Relaxed structures: Fm-3m NbN(100) on P41212 TeO2(101)

9 cells of NbN(100) on 2 of TeO2(101), with [01-1] along [10-1]; the film is strained by +2.2% and −3.9% in the plane and +0.6% along its normal. The learned potential PET-MAD placed the film on the substrate, for up to three pairs of terminations. DFT then relaxed up to 6 Å on each side of the interface, with the rest of the substrate held and the rest of the film rigid, and the same atoms of each slab alone.

The strained slab of Fm-3m NbN(100) alone (54 N and 54 Nb atoms), relaxed in r2SCAN+rVV10:
108
Lattice="0 8.9761 0 -9.5518 0 0 0 0 25.6" pbc="T T F"
N -8.143 2.949 7.031
N -4.955 2.947 7.032
N -1.775 2.949 7.03
N -8.139 5.939 7.03
N -4.959 5.94 7.03
N -1.774 5.941 7.031
N -8.142 8.933 7.03
N -4.958 8.933 7.032
N -1.771 8.931 7.032
Nb -3.361 1.449 7.393
Nb -6.554 1.452 7.394
Nb -0.182 1.454 7.393
Nb -6.546 4.441 7.392
Nb -3.365 4.445 7.393
Nb -0.186 4.444 7.393
Nb -6.548 7.437 7.393
Nb -3.37 7.436 7.394
Nb -0.176 7.432 7.392
Nb -8.059 2.945 9.349
Nb -4.882 2.957 9.348
Nb -8.066 5.949 9.348
Nb -1.692 5.937 9.35
Nb -1.698 8.942 9.349
Nb -1.694 2.948 9.351
Nb -4.878 5.942 9.351
Nb -8.062 8.933 9.351
Nb -4.876 8.929 9.35
N -6.464 1.452 9.528
N -3.291 1.457 9.527
N -0.099 1.453 9.527
N -6.474 4.449 9.526
N -3.284 4.445 9.527
N -0.097 4.444 9.527
N -6.468 7.437 9.528
N -3.28 7.436 9.529
N -0.107 7.441 9.526
N -8.133 2.948 11.575
N -1.766 2.948 11.574
N -4.951 2.95 11.576
N -8.135 5.942 11.575
N -4.951 5.94 11.575
N -1.765 5.94 11.575
N -8.134 8.932 11.575
N -4.949 8.932 11.576
N -1.767 8.934 11.576
Nb -6.578 1.45 11.856
Nb -3.395 1.452 11.858
Nb -0.211 1.454 11.857
Nb -6.578 4.445 11.857
Nb -3.395 4.445 11.857
Nb -0.21 4.442 11.856
Nb -6.579 7.437 11.858
Nb -3.394 7.434 11.856
Nb -0.21 7.436 11.857
N -9.289 1.458 13.907
N -6.104 1.458 13.907
N -2.921 1.458 13.907
Nb -7.696 2.954 13.907
Nb -4.513 2.954 13.907
Nb -1.329 2.954 13.907
N -9.289 4.45 13.907
N -6.104 4.45 13.907
N -2.921 4.45 13.907
Nb -7.696 5.946 13.907
Nb -4.513 5.946 13.907
Nb -1.329 5.946 13.907
N -9.289 7.442 13.907
N -6.104 7.442 13.907
N -2.921 7.442 13.907
Nb -7.696 8.938 13.907
Nb -4.513 8.938 13.907
Nb -1.329 8.938 13.907
N -7.696 2.952 16.076
N -4.511 2.952 16.076
N -1.328 2.952 16.076
N -7.696 5.944 16.076
N -4.511 5.944 16.076
N -1.328 5.944 16.076
N -7.696 8.936 16.076
N -4.511 8.936 16.076
N -1.328 8.936 16.076
Nb -9.288 1.456 16.275
Nb -6.104 1.456 16.275
Nb -2.92 1.456 16.275
Nb -9.288 4.448 16.275
Nb -6.104 4.448 16.275
Nb -2.92 4.448 16.275
Nb -9.288 7.44 16.275
Nb -6.104 7.44 16.275
Nb -2.92 7.44 16.275
Nb -7.694 2.951 18.204
Nb -4.51 2.951 18.204
Nb -1.326 2.951 18.204
Nb -7.694 5.943 18.204
Nb -4.51 5.943 18.204
Nb -1.326 5.943 18.204
Nb -7.694 8.935 18.204
Nb -4.51 8.935 18.204
Nb -1.326 8.935 18.204
N -9.283 1.457 18.478
N -6.099 1.457 18.478
N -2.916 1.457 18.478
N -9.283 4.449 18.478
N -6.099 4.449 18.478
N -2.916 4.449 18.478
N -9.283 7.441 18.478
N -6.099 7.441 18.478
N -2.916 7.441 18.478
